Relaxed structures: amorphous SiO2/HfO2 with an oxide layer of 75% Cs and 25% Y

Each slab has the added oxide between SiO2 below and HfO2 above. Learned potentials melted, quenched and relaxed it. DFT then relaxed only its middle, for up to 12 steps.

A slab (Cs6Hf24O102Si24Y2), relaxed in r2SCAN:
158
Lattice="10.5 0 0 0 10.5 0 0 0 30" pbc="T T F"
O 3.55 8.438 5.104
O 6.117 7.909 5.165
O 8.722 7.001 5.336
O 0.806 8.001 5.298
O 2.307 5.9 5.545
Si 2.321 7.546 5.726
O 5.354 0.035 5.763
O 6.654 5.325 5.806
Si 4.986 8.916 5.79
Si 7.18 6.887 5.896
O 6.625 2.439 6.168
Si 10.06 7.42 6.202
O 7.717 10.283 6.632
Si 6.469 0.862 6.688
O 0.992 3.598 6.739
Si 6.401 3.985 6.749
Si 1.484 5.181 6.793
O 0.138 6.085 6.963
O 4.889 4.062 7.318
O 2.421 7.739 7.341
O 9.618 8.591 7.254
O 7.299 7.582 7.382
O 4.834 8.659 7.397
Si 8.091 9.01 7.619
O 7.447 4.266 7.948
O 2.571 5.163 8.019
Si 1.266 2.675 8.074
O 0.709 1.144 8.186
Si 3.432 8.661 8.191
O 2.777 10.134 8.184
O 6.251 1.048 8.313
O 2.889 2.609 8.265
Si 3.678 4.028 8.385
O 7.997 9.81 9.038
Si 1.482 0.003 9.051
O 0.696 9.137 9.436
Si 7.438 0.85 9.51
O 0.688 3.315 9.457
Si 7.604 4.064 9.543
O 7.841 2.435 9.662
O 3.736 8.159 9.669
O 3.994 4.212 9.922
O 8.924 4.883 9.932
O 6.384 4.693 10.432
O 1.964 0.565 10.479
O 10.143 7.05 10.764
Si 0.441 8.441 10.898
O 7.803 0.48 11.1
Si 0.602 3.082 11.058
Si 4.871 4.776 11.164
Si 3.489 7.774 11.21
Si 9.529 5.589 11.292
O 4.42 0.967 11.392
O 10.095 1.842 11.435
O 4.234 6.348 11.408
Cs 7.073 7.896 11.376
O 1.901 7.982 11.546
Si 2.807 1.3 11.63
O 0.226 4.51 11.723
O 10.09 9.601 11.701
O 2.063 2.727 11.757
Si 9.25 0.52 11.94
O 4.279 8.835 12.177
O 8.466 5.791 12.398
O 4.778 4.029 12.521
Si 4.386 10.393 12.678
O 2.849 0.451 13.068
O 8.888 0.656 13.488
Cs 7.323 3.624 13.659
O 5.492 10.488 13.804
Cs 2.464 5.022 14.11
O 7.722 8.094 14.399
Y 7.451 10.132 14.749
O 9.155 5.838 15.221
Si 7.91 6.846 15.405
O 6.43 6.117 15.465
Cs 4.295 8.196 15.805
Cs 4.543 1.924 16.044
Cs 9.95 2.203 16.049
O 4.358 4.705 16.232
O 7.264 0.392 16.688
Si 5.798 5.159 16.66
O 6.898 3.956 16.867
O 1.635 7.309 16.852
O 8.15 7.434 16.928
Y 10.305 6.128 17.027
O 0.977 4.328 17.256
O 5.861 5.972 18.135
O 6.049 9.037 18.517
O 6.01 2.067 18.638
O 3.363 9.276 18.635
Hf 7.198 0.331 18.7
O 0.799 1.883 18.651
O 3.283 2.078 18.717
O 8.577 2.114 18.666
O 8.518 5.468 18.696
Hf 2.156 7.514 18.703
Hf 7.285 3.684 18.825
Hf 2.009 3.764 18.823
O 3.09 5.604 18.797
Hf 7.341 7.465 18.816
O 8.556 9.211 18.764
O 0.866 9.139 19.041
Hf 1.991 0.349 19.279
O 0.472 6.578 19.271
Hf 4.69 2.146 20.203
Hf 9.911 2.11 20.211
O 0.528 3.925 20.198
O 5.797 4.02 20.183
Hf 4.562 5.66 20.183
Hf 4.749 9.084 20.177
O 5.795 0.319 20.34
Hf 9.706 5.501 20.313
O 5.854 7.288 20.348
Hf 9.791 9.286 20.284
O 8.677 7.397 20.636
O 0.563 0.447 20.709
O 8.539 0.424 20.651
O 3.311 3.843 20.69
O 8.51 3.783 20.702
O 3.276 7.443 20.652
O 3.321 0.396 20.751
O 4.454 2.138 22.363
O 9.703 2.135 22.361
O 4.455 5.627 22.361
O 9.703 5.632 22.361
O 4.457 9.127 22.357
O 9.71 9.129 22.361
O 7.18 9.128 22.549
O 1.924 2.13 22.552
O 7.175 2.132 22.555
O 1.925 5.629 22.552
O 7.176 5.63 22.558
O 1.929 9.13 22.559
Hf 3.041 0.382 22.842
Hf 8.293 0.382 22.837
Hf 3.044 3.881 22.844
Hf 8.293 3.881 22.843
Hf 3.044 7.379 22.839
Hf 8.296 7.379 22.843
Hf 0.455 2.131 23.946
Hf 5.706 2.13 23.948
Hf 0.457 5.63 23.947
Hf 5.707 5.628 23.949
Hf 0.456 9.129 23.948
Hf 5.709 9.128 23.941
O 4.41 0.383 24.313
O 9.657 0.384 24.314
O 4.411 3.887 24.322
O 9.662 3.887 24.319
O 4.413 7.381 24.311
O 9.664 7.382 24.318
O 1.6 0.382 24.371
O 6.851 0.377 24.362
O 1.604 3.878 24.369
O 6.855 3.877 24.373
O 1.606 7.378 24.369
O 6.856 7.382 24.37

A slab (Cs6Hf24O102Si24Y2), relaxed in r2SCAN:
158
Lattice="10.5 0 0 0 10.5 0 0 0 30" pbc="T T F"
O 10.174 3.996 5.19
O 0.719 6.55 5.258
O 10.313 9.225 5.351
O 7.575 3.194 5.492
O 9.475 1.37 5.581
O 2.319 4.42 5.568
O 6.128 1.006 5.668
O 4.923 3.544 5.843
Si 0.816 5 5.822
Si 9.132 2.937 5.898
Si 0.765 8.012 5.961
O 2.261 8.677 6.021
O 4.152 6.164 6.111
Si 10.264 0.127 6.235
Si 6.217 2.586 6.169
O 5.412 8.695 6.245
Si 3.755 4.588 6.341
O 3.888 0.28 6.421
O 1.303 0.606 6.451
Si 5.433 10.312 6.562
Si 2.505 10.096 6.824
Si 4.936 7.294 6.987
O 0.504 5.069 7.42
O 6.242 6.45 7.434
O 9.269 3.171 7.502
O 0.287 7.834 7.506
O 9.679 10.195 7.698
O 6.409 2.52 7.794
O 3.454 4.271 7.905
O 8.171 8.088 7.855
O 6.099 10.469 8.045
Si 9.75 4.507 8.287
O 4.032 7.667 8.291
Si 9.619 8.668 8.255
O 8.523 5.543 8.414
Si 7.463 6.754 8.427
O 2.544 9.824 8.416
Si 6.594 1.3 8.855
Si 3.294 8.683 9.268
Si 4.005 4.612 9.39
O 8.02 1.113 9.591
O 5.472 4.788 9.697
O 10.242 4.156 9.771
O 9.896 8.63 9.827
O 5.512 1.506 10.042
O 7.034 7.069 9.961
O 2.231 7.906 10.184
O 4.354 9.41 10.219
O 2.809 4.723 10.443
Cs 2.115 1.193 11.236
Si 8.497 1.159 11.15
O 9.789 2.1 11.298
Si 9.954 3.744 11.324
Si 9.636 8.781 11.413
Si 5.64 1.587 11.65
Si 7.074 7.209 11.592
O 8.989 10.232 11.697
Si 1.995 7.94 11.788
Si 4.725 9.262 11.79
O 8.636 7.658 11.948
O 6.116 8.518 11.939
O 0.913 3.944 12.024
Si 2.195 4.912 11.968
O 7.229 1.661 12.052
O 4.858 2.903 12.07
O 8.764 4.328 12.1
O 0.634 8.786 12.108
O 1.731 6.436 12.234
O 4.938 0.277 12.328
O 6.57 6.08 12.545
O 3.336 8.631 12.456
O 3.224 4.594 13.135
Si 4.085 3.231 13.542
Y 7.228 4.4 13.657
O 3.118 2.044 13.91
O 5.299 3.652 14.495
Cs 0.26 1.15 14.822
O 8.202 4.641 15.506
Cs 5.18 1.006 15.963
O 8.108 1.627 16.304
Cs 2.628 4.676 16.401
Cs 2.513 9.001 16.603
O 0.039 2.964 16.902
Hf 8.661 3.504 17.036
O 10.042 9.635 17.105
Hf 8.314 0.007 17.441
O 6.664 9.351 17.37
Cs 6.071 6.246 17.526
O 7.184 3.61 18.466
O 1.617 0.554 18.802
O 4.344 3.967 18.823
O 9.505 4.535 18.802
O 1.561 7.705 18.802
O 4.305 8.144 18.768
O 4.388 0.834 18.897
O 6.926 0.892 18.939
O 1.648 4.504 18.936
O 9.458 0.715 18.988
Y 0.523 2.529 19.076
O 9.524 7.714 19.082
Hf 5.573 9.645 19.162
Hf 0.348 9.458 19.266
Hf 5.625 2.536 19.391
Hf 0.445 6.08 19.446
O 7.204 6.038 20.213
Hf 8.22 4.31 20.426
Hf 3.142 7.732 20.441
O 7.141 9.316 20.381
Hf 2.948 0.718 20.462
Hf 3.125 4.348 20.451
Hf 8.245 0.887 20.599
O 2.024 2.512 20.622
Hf 8.261 7.654 20.601
O 1.877 9.437 20.691
O 1.847 6.114 20.835
O 9.593 2.534 20.874
O 7.07 2.623 20.85
O 4.33 6.052 20.937
O 4.454 2.53 21.009
O 9.647 5.949 21.022
O 4.436 9.576 20.952
O 9.652 9.594 20.964
O 3.253 0.781 22.623
O 8.505 0.781 22.624
O 3.254 4.291 22.621
O 8.505 4.293 22.625
O 3.246 7.777 22.624
O 8.496 7.777 22.625
O 0.529 0.777 22.812
O 5.775 0.782 22.819
O 0.528 4.283 22.816
O 5.779 4.286 22.818
O 0.522 7.779 22.82
O 5.772 7.785 22.825
Hf 4.664 2.535 23.107
Hf 9.915 2.53 23.106
Hf 4.658 6.034 23.11
Hf 9.905 6.029 23.111
Hf 4.658 9.532 23.111
Hf 9.91 9.528 23.108
Hf 1.995 0.778 24.203
Hf 7.245 0.782 24.205
Hf 1.996 4.282 24.203
Hf 7.247 4.285 24.208
Hf 1.991 7.777 24.207
Hf 7.242 7.782 24.211
O 0.848 2.528 24.631
O 3.287 2.534 24.572
O 6.098 2.533 24.633
O 8.538 2.534 24.572
O 0.841 6.029 24.637
O 3.282 6.031 24.581
O 6.091 6.033 24.64
O 8.532 6.033 24.587
O 0.844 9.531 24.636
O 3.283 9.53 24.578
O 6.094 9.537 24.641
O 8.535 9.53 24.576

A slab (Cs6Hf24O102Si24Y2), relaxed in r2SCAN:
158
Lattice="10.5 0 0 0 10.5 0 0 0 30" pbc="T T F"
O 3.506 0.895 5.11
O 6.03 0.002 5.237
O 8.492 1.073 5.338
O 0.724 1.404 5.261
O 3.828 8.836 5.549
Si 4.524 10.298 5.774
Si 2.151 1.126 5.993
Si 9.848 1.529 6.118
O 1.508 7.546 6.111
Si 7.138 0.727 6.183
O 4.62 3.964 6.223
O 7.426 4.479 6.167
O 1.972 4.996 6.319
O 9.909 5.659 6.401
O 9.697 3.078 6.524
Si 2.565 8.672 6.594
O 1.912 10.171 6.715
O 6.497 2.115 6.754
Si 6.124 3.7 6.825
Si 0.924 6.165 6.785
O 2.488 2.455 6.889
Si 3.104 3.962 6.89
Si 8.919 4.444 6.872
O 4.598 0.019 7.411
O 9.974 0.565 7.431
O 7.571 10.186 7.367
O 3.237 8.404 8.068
Si 8.942 10.105 8.249
O 6.092 4.233 8.369
O 3.309 4.565 8.355
O 0.801 6.593 8.354
O 8.658 4.427 8.491
O 9.435 8.549 8.483
Si 4.135 9.627 8.696
Si 10.491 7.623 9.31
Si 7.337 4.187 9.416
O 5.351 8.974 9.501
O 8.94 0.272 9.697
O 3.261 0.02 9.76
Si 3.673 4.728 9.911
O 0.961 8.629 10.132
O 7.391 2.779 10.226
Cs 0.345 2.65 10.312
O 4.649 5.971 10.286
O 4.404 3.359 10.407
O 9.724 6.729 10.426
O 7.371 5.339 10.535
O 2.347 4.902 10.854
Si 5.814 9.246 11.039
O 6.955 10.322 10.997
Si 8.622 10.365 11.287
Si 3.297 0.078 11.403
O 8.506 8.717 11.662
Si 0.789 9.187 11.673
O 10.281 10.429 11.744
Si 7.307 2.414 11.834
Si 4.963 6.476 11.814
O 5.875 7.8 11.755
O 3.165 1.608 11.882
Si 4.281 2.788 11.929
Si 9.365 7.381 11.88
O 4.68 9.992 11.903
O 8.366 1.274 12.21
Si 7.472 5.226 12.158
O 2.213 9.688 12.163
O 5.763 2.26 12.333
Si 2.564 5.136 12.514
O 7.922 3.741 12.591
O 3.548 6.489 12.598
O 0.252 7.911 12.555
O 5.957 5.475 12.656
O 8.545 6.286 12.74
O 3.656 3.913 12.89
O 1.289 5.102 13.381
Cs 0.003 2.828 14.878
Cs 6.481 7.322 15.344
Cs 6.33 0.475 15.547
Cs 0.504 7.116 15.557
O 1.075 10.342 15.847
Cs 3.892 4.819 16.1
O 8.473 1.782 16.657
O 4.266 1.856 16.683
O 8.465 8.518 16.672
O 4.384 8.631 16.692
Y 3.031 10.419 16.759
Y 9.673 10.366 16.812
O 6.371 6.624 18.201
O 6.383 1.276 18.448
O 6.354 3.781 18.363
O 2.784 6.595 18.384
O 9.998 6.606 18.44
O 2.673 1.232 18.534
O 10.129 1.229 18.507
O 2.808 3.776 18.512
O 9.973 3.765 18.483
Hf 4.652 2.401 18.633
Hf 8.128 2.45 18.564
Hf 8.131 7.842 18.649
Hf 4.66 7.889 18.616
O 2.682 9.142 18.571
O 6.416 9.098 18.591
O 10.077 9.126 18.6
Hf 1.138 2.527 19.054
Hf 1.151 7.692 19.056
Hf 6.378 5.148 19.89
Hf 2.953 5.17 20.014
Hf 9.822 5.152 19.991
Hf 6.407 10.45 20.043
O 8.191 1.064 20.117
O 4.662 6.3 20.064
O 8.095 6.295 20.073
Hf 2.86 10.428 20.144
Hf 9.922 10.444 20.145
O 4.605 1.042 20.175
O 4.632 3.78 20.418
O 8.137 3.787 20.395
O 1.154 6.264 20.401
O 4.576 9.024 20.428
O 8.202 9.03 20.448
O 1.138 1.102 20.527
O 1.126 3.805 20.554
O 1.148 9.027 20.595
O 2.879 4.926 22.169
O 6.384 4.925 22.165
O 9.894 4.926 22.169
O 2.888 10.175 22.176
O 6.392 10.176 22.178
O 9.893 10.177 22.172
O 2.891 2.399 22.369
O 6.395 2.4 22.366
O 9.893 2.399 22.371
O 6.388 7.65 22.361
O 2.887 7.65 22.37
O 9.887 7.651 22.364
Hf 1.142 3.517 22.657
Hf 4.641 3.516 22.65
Hf 8.145 3.514 22.653
Hf 1.137 8.767 22.657
Hf 4.639 8.767 22.66
Hf 8.139 8.767 22.656
Hf 6.386 6.18 23.749
Hf 2.893 0.93 23.76
Hf 6.394 0.933 23.76
Hf 9.893 0.928 23.76
Hf 2.885 6.178 23.754
Hf 9.887 6.181 23.754
O 1.138 4.887 24.131
O 4.634 4.886 24.119
O 8.138 4.889 24.12
O 1.14 10.136 24.132
O 4.641 10.137 24.133
O 8.146 10.137 24.13
O 1.144 2.079 24.187
O 4.645 2.079 24.18
O 8.143 2.08 24.187
O 1.134 7.33 24.184
O 4.639 7.327 24.182
O 8.135 7.329 24.181

A slab (Cs6Hf24O102Si24Y2), relaxed in r2SCAN:
158
Lattice="10.5 0 0 0 10.5 0 0 0 30" pbc="T T F"
O 3.889 1.062 5.244
O 4.682 3.587 5.16
O 5.248 6.187 5.237
O 7.399 4.626 5.272
O 4.439 8.883 5.334
O 2.062 2.992 5.597
O 0.279 1.008 5.676
Si 5.783 4.693 5.655
O 9.86 3.636 5.848
Si 3.622 2.554 5.883
O 8.658 9.953 5.933
O 9.553 6.292 6.006
Si 5.192 7.603 6.032
Si 4.602 10.347 6.041
O 6.201 0.14 6.209
Si 0.587 2.57 6.168
Si 8.778 4.847 6.172
O 6.732 8.081 6.309
O 0.325 8.695 6.443
Si 10.162 10.208 6.474
Si 7.301 9.563 6.711
Si 10.303 7.266 7.097
O 5.727 4.439 7.248
O 4.367 7.405 7.402
O 3.867 2.398 7.503
O 4.069 10.345 7.586
O 8.222 4.952 7.719
O 1.017 6.368 7.713
O 0.714 2.523 7.784
O 10.142 0.188 8.028
O 9.318 7.638 8.341
O 7.586 9.566 8.314
Si 6.739 4.906 8.405
Si 4.22 1.172 8.528
O 5.843 1.426 8.835
Si 10.347 1.604 8.795
O 8.709 2.006 8.935
Si 4.479 6.776 8.876
O 5.933 6.109 9.122
O 3.16 5.84 9.173
Si 1.538 6.137 9.233
Si 8.521 8.656 9.313
O 6.819 3.747 9.516
Si 7.166 2.131 9.572
O 3.471 1.22 9.923
O 4.374 8.001 9.924
O 1.154 7.491 9.99
O 0.778 4.989 10.091
O 0.488 1.702 10.265
O 9.69 9.316 10.276
O 1.788 9.864 10.337
O 7.543 7.926 10.353
Si 0.652 8.799 10.754
Si 2.921 0.221 11.065
O 7.12 1.695 11.092
Si 4.311 8.207 11.52
Cs 4.686 3.966 11.625
Si 0.408 4.805 11.688
O 4.062 9.81 11.761
Si 0.836 1.903 11.86
O 9.343 4.629 12.005
Si 7.276 7.996 11.971
O 1.206 3.456 12.123
O 2.286 1.173 12.197
O 3.132 7.348 12.185
O 5.666 7.706 12.209
O 0.75 8.541 12.35
O 1.043 5.949 12.604
O 7.642 9.398 12.584
O 8.023 6.772 12.681
Y 8.147 0.921 12.781
O 10.25 1.314 12.831
Si 1.705 7.364 13.039
Si 8.253 5.208 13.139
O 6.953 4.321 13.246
O 8.98 5.427 14.59
O 1.958 7.557 14.563
O 7.643 1.091 14.814
Cs 4.555 0.884 15.068
Cs 4.598 6.608 15.273
Cs 1.069 10.075 15.453
O 8.744 8.904 15.746
Hf 8.741 6.938 15.926
Cs 0.753 3.667 16.106
Cs 6.947 3.659 16.243
Hf 8.084 0.139 16.45
O 7.098 6.617 16.836
O 9.617 1.148 17.125
O 2.776 1.668 17.104
O 6.446 0.945 17.244
O 10.106 6.403 17.153
O 4.361 6.07 18.248
O 8.121 10.048 18.747
O 8.323 4.767 18.759
O 1.315 4.878 18.848
O 1.207 10.175 18.842
Hf 2.712 1.233 18.937
Y 6.443 6.205 18.975
O 4.595 0.287 19.122
Hf 9.89 0.781 19.087
Hf 9.965 5.95 19.093
Hf 6.502 1.185 19.201
Hf 2.777 6.255 19.345
O 6.279 3.062 19.416
O 0.706 2.183 19.473
O 0.908 7.332 19.629
O 8.624 7.299 19.733
O 8.442 1.851 19.99
O 6.135 8.144 19.973
O 3.11 2.758 20.087
O 3.22 8.073 20.113
Hf 1.482 3.708 20.541
Hf 7.921 3.806 20.47
Hf 7.984 8.962 20.464
Hf 1.344 9.052 20.498
Hf 4.659 9.378 20.552
O 9.924 9.968 20.835
O 9.945 4.754 20.879
O 6.643 5.247 20.983
O 2.811 5.278 21.006
O 2.835 10.408 21.013
O 6.474 10.466 20.985
O 1.182 3.867 22.635
O 4.681 3.867 22.634
O 8.176 3.869 22.637
O 1.192 9.117 22.631
O 4.693 9.117 22.636
O 8.187 9.119 22.632
O 1.184 1.146 22.825
O 4.686 1.145 22.832
O 8.185 1.149 22.828
O 1.186 6.396 22.829
O 4.688 6.396 22.831
O 8.187 6.396 22.83
Hf 2.935 0.032 23.115
Hf 6.436 0.032 23.118
Hf 9.934 0.034 23.11
Hf 2.936 5.283 23.116
Hf 6.435 5.281 23.119
Hf 9.935 5.283 23.117
Hf 1.182 2.618 24.218
Hf 4.682 2.62 24.22
Hf 8.182 2.619 24.221
Hf 1.189 7.87 24.217
Hf 4.69 7.87 24.221
Hf 8.189 7.87 24.218
O 2.93 1.474 24.64
O 6.434 1.472 24.646
O 9.934 1.471 24.642
O 2.931 3.917 24.592
O 6.425 3.914 24.595
O 9.927 3.914 24.591
O 2.937 6.726 24.64
O 6.439 6.722 24.646
O 9.939 6.723 24.645
O 2.94 9.168 24.592
O 6.441 9.166 24.594
O 9.938 9.165 24.584

A slab (Cs6Hf24O102Si24Y2), relaxed in r2SCAN:
158
Lattice="10.5 0 0 0 10.5 0 0 0 30" pbc="T T F"
O 6.337 0.711 5.241
O 6.951 3.549 5.171
O 4.456 2.57 5.542
O 8.089 6.135 5.497
O 9.718 8.455 5.553
Si 6.037 2.273 5.682
O 7.079 8.586 5.723
O 1.895 8.942 5.705
O 0.237 0.528 5.848
Si 7.242 4.876 6.143
Si 8.378 7.651 6.089
Si 0.393 9.435 6.147
O 2.039 2.406 6.178
O 3.613 6.975 6.232
O 4.548 9.423 6.212
Si 6.135 9.835 6.162
O 5.799 5.492 6.537
Si 3.227 8.515 6.56
O 9.952 2.892 6.669
Si 0.662 1.818 6.754
Si 3.451 2.865 6.797
O 3.433 4.455 7.079
Si 4.321 5.8 7.103
O 6.229 2.314 7.28
O 8.01 4.345 7.488
O 8.595 7.397 7.676
O 6.647 10.227 7.66
O 0.296 9.447 7.76
Si 8.977 3.139 7.952
O 2.76 8.645 8.134
O 3.767 2.085 8.214
Si 6.831 1.205 8.281
O 0.946 1.65 8.365
O 8.358 1.677 8.383
O 4.397 6.359 8.599
Si 1.286 8.733 8.822
O 0.512 7.299 8.998
Si 9.334 7.265 9.147
O 9.865 3.515 9.26
O 5.922 1.27 9.595
Si 4.366 1.787 9.735
Si 0.558 2.485 9.684
O 8.353 8.382 9.897
O 1.86 3.279 10.194
O 9.232 6.056 10.233
Si 4.609 6.488 10.172
O 1.175 9.535 10.211
O 3.465 0.669 10.505
O 6.235 6.654 10.459
O 10.465 1.398 10.73
O 3.726 5.252 10.675
O 4.583 2.937 10.849
O 3.926 7.762 10.891
Si 7.157 7.953 10.922
Si 2.366 4.52 11.139
O 1.178 5.558 11.207
O 6.083 9.145 11.237
Si 0.476 10.474 11.331
Si 10.115 5.789 11.64
Cs 7.8 2.46 11.945
Si 3.201 0.47 12.119
Si 4.796 8.499 12.072
O 9.738 9.777 12.085
O 1.61 0.373 12.413
O 10.39 7.245 12.43
O 7.898 7.777 12.365
Si 4.285 3.135 12.489
O 9.493 4.676 12.536
O 2.812 3.908 12.575
O 3.802 9.601 12.661
Si 9.347 8.386 12.884
O 3.888 1.623 12.988
O 5.462 3.747 13.287
O 5.289 7.575 13.26
Cs 2.652 6.646 14.229
O 9.086 8.671 14.419
Cs 7.407 5.19 14.681
Y 6.817 8.41 14.701
O 5.559 9.832 15.443
Cs 5.337 2.16 16.069
Cs 0.491 10.151 16.177
Cs 0.288 3.841 16.259
O 6.523 7.595 16.599
O 8.107 3.581 16.675
O 3.269 7.658 16.811
Hf 4.85 8.947 17.098
O 3.574 10.488 17.292
O 9.243 5.619 18.387
O 9.31 1.909 18.535
O 1.426 5.497 18.547
O 9.137 9.294 18.495
O 6.418 9.542 18.513
Hf 8.035 3.823 18.563
O 6.626 5.363 18.615
Y 7.851 7.324 18.562
O 6.729 2.071 18.718
O 1.486 2.226 18.687
O 3.96 2.391 18.699
Hf 2.528 7.315 18.669
O 1.473 9.187 18.68
Hf 2.746 0.584 18.979
Hf 8.059 0.432 19.076
O 3.864 5.773 19.126
O 4.111 8.44 19.183
Hf 2.794 3.973 19.296
Hf 10.467 5.653 20.082
Hf 0.058 2.111 20.194
Hf 5.392 2.189 20.223
O 9.474 3.854 20.212
Hf 5.525 5.472 20.248
Hf 0.049 9.101 20.166
O 4.234 0.417 20.326
O 9.416 7.393 20.295
Hf 5.479 9.272 20.304
O 9.427 0.352 20.557
O 1.484 7.34 20.576
O 6.449 7.388 20.551
O 1.458 0.407 20.659
O 6.765 0.397 20.728
O 6.734 3.83 20.698
O 1.445 3.887 20.728
O 4.221 3.861 20.692
O 0.295 2.128 22.347
O 0.295 5.629 22.349
O 0.296 9.127 22.349
O 5.544 2.128 22.354
O 5.544 5.628 22.355
O 5.545 9.127 22.354
O 2.822 2.123 22.549
O 8.07 2.123 22.55
O 2.822 5.623 22.548
O 8.071 5.624 22.549
O 2.824 9.123 22.546
O 8.073 9.122 22.55
Hf 1.71 0.373 22.833
Hf 6.96 0.372 22.838
Hf 1.71 3.873 22.832
Hf 6.958 3.873 22.838
Hf 1.71 7.373 22.832
Hf 6.959 7.373 22.838
Hf 4.295 2.122 23.939
Hf 9.547 2.122 23.933
Hf 4.294 5.622 23.938
Hf 9.546 5.623 23.934
Hf 4.295 9.121 23.937
Hf 9.547 9.121 23.936
O 0.342 0.377 24.306
O 5.591 0.375 24.311
O 0.342 3.874 24.304
O 5.591 3.875 24.312
O 0.343 7.376 24.306
O 5.59 7.376 24.312
O 3.15 0.372 24.361
O 8.402 0.372 24.361
O 3.15 3.874 24.36
O 8.402 3.873 24.36
O 3.149 7.373 24.359
O 8.402 7.372 24.363

A slab (Cs6Hf24O102Si24Y2), relaxed in r2SCAN:
158
Lattice="10.5 0 0 0 10.5 0 0 0 30" pbc="T T F"
O 7.549 8.555 5.177
O 10.416 8.448 5.314
O 9.002 6.321 5.358
O 5.518 10.246 5.521
O 6.22 2.295 5.709
Si 8.935 7.883 5.718
O 3.552 1.296 5.818
O 8.865 1.651 5.902
O 2.268 9.375 5.93
O 0.997 1.225 6.047
O 2.024 6.709 5.971
O 0.493 4.634 6.117
Si 5.123 1.172 6.199
O 8.237 4.099 6.168
Si 1.264 8.144 6.217
Si 6.49 9.203 6.256
Si 7.66 2.62 6.421
Si 9.44 5.14 6.387
Si 2.34 0.419 6.453
Si 1.809 5.321 6.837
Si 10.136 1.412 6.872
O 3.163 4.462 7.139
O 5.609 8.139 7.111
O 8.773 8.165 7.327
O 7.305 10.165 7.304
O 9.89 0.076 7.75
O 5.156 1.197 7.837
O 0.75 8.021 7.767
O 10.246 2.674 7.9
O 9.471 5.821 7.864
O 7.465 2.416 8.025
Si 8.641 9.618 8.029
O 2.434 0.303 8.062
O 1.423 5.681 8.39
O 5.323 3.706 8.537
Si 4.047 4.688 8.531
O 4.529 6.225 8.543
Si 0.167 6.698 8.563
Si 5.025 7.752 8.587
Si 6.013 2.256 8.734
O 3.753 8.69 9.004
Si 2.913 10.043 9.437
Si 10.376 2.776 9.539
O 8.336 9.486 9.597
O 6.238 7.799 9.668
O 3.344 4.452 9.933
O 1.447 2.638 10.032
O 10.206 7.186 9.988
O 9.941 4.28 10.077
O 3.98 0.41 10.29
O 9.42 1.743 10.34
O 6.117 1.797 10.266
O 1.647 9.715 10.38
Si 7.22 8.781 10.526
Si 2.418 3.599 10.933
Cs 6.935 4.846 10.943
Si 5.321 0.651 11.162
O 6.245 9.814 11.259
Si 9.685 7.429 11.493
O 8.089 7.835 11.525
Si 10.381 4.545 11.653
O 1.492 4.721 11.683
Si 9.504 1.631 12.023
O 3.378 2.922 11.986
Si 1.193 9.806 12.004
O 0.295 0.651 12.241
O 9.717 5.936 12.171
Cs 3.466 7.109 12.206
O 0.091 8.527 12.184
O 10.007 3.187 12.395
O 4.99 1.095 12.658
O 8.266 1.283 12.907
O 5.904 3.491 13.044
O 2.38 9.62 12.99
Si 4.568 2.642 13.106
O 4.424 5.84 14.362
Cs 7.467 6.208 14.411
O 3.945 2.728 14.58
Y 7.305 2.614 14.811
O 8.846 3.778 14.956
Cs 0.794 2.598 15.075
Cs 4.446 9.64 15.22
Cs 9.197 9.603 15.385
Hf 4.235 4.502 15.623
O 6.883 8.21 16.151
O 6.164 4.271 16.288
O 2.373 4.689 16.267
O 7.319 1.107 16.405
O 3.173 2.784 17.931
O 0.491 2.908 18.027
O 5.382 6.255 17.991
Hf 6.594 8.019 17.989
O 2.847 9.563 18.015
O 0.279 9.717 18.035
O 5.445 9.826 18.018
O 0.353 6.258 18.091
O 2.817 6.492 18.145
Hf 1.846 4.571 18.157
Hf 6.691 4.684 18.244
Hf 6.833 0.83 18.263
Y 1.803 1.034 18.281
O 5.993 2.722 18.39
O 7.914 6.529 18.523
Hf 1.615 8.034 18.587
O 7.93 9.405 18.709
O 8.489 4.23 19.136
O 8.546 1.27 19.264
Hf 9.57 6.084 19.549
Hf 4.344 2.737 19.603
Hf 9.795 2.805 19.619
Hf 9.593 9.944 19.601
Hf 4.177 6.333 19.665
Hf 4.211 9.758 19.654
O 3.151 4.517 19.752
O 3.182 1.025 19.871
O 0.043 8.014 20.042
O 5.527 8.021 20.042
O 5.66 0.906 20.12
O 0.422 1.03 20.099
O 0.391 4.553 20.117
O 5.661 4.647 20.054
O 2.911 8.071 20.109
O 9.683 6.28 21.749
O 9.686 9.779 21.749
O 4.43 2.784 21.76
O 9.683 2.787 21.75
O 4.432 6.281 21.759
O 4.436 9.781 21.758
O 1.713 9.776 21.949
O 1.71 2.775 21.952
O 6.957 2.78 21.955
O 1.71 6.275 21.954
O 6.959 6.278 21.955
O 6.96 9.778 21.951
Hf 0.6 1.025 22.234
Hf 5.848 1.028 22.243
Hf 0.597 4.526 22.237
Hf 5.845 4.53 22.245
Hf 0.6 8.025 22.234
Hf 5.848 8.029 22.243
Hf 3.181 2.775 23.344
Hf 8.435 2.779 23.337
Hf 3.182 6.275 23.344
Hf 8.436 6.277 23.338
Hf 3.183 9.775 23.341
Hf 8.437 9.777 23.335
O 4.478 1.028 23.715
O 9.73 1.031 23.704
O 4.476 4.53 23.718
O 9.729 4.531 23.711
O 4.478 8.027 23.715
O 9.73 8.027 23.706
O 2.036 1.024 23.765
O 7.291 1.028 23.765
O 2.035 4.523 23.767
O 7.288 4.528 23.768
O 2.036 8.027 23.765
O 7.29 8.03 23.766
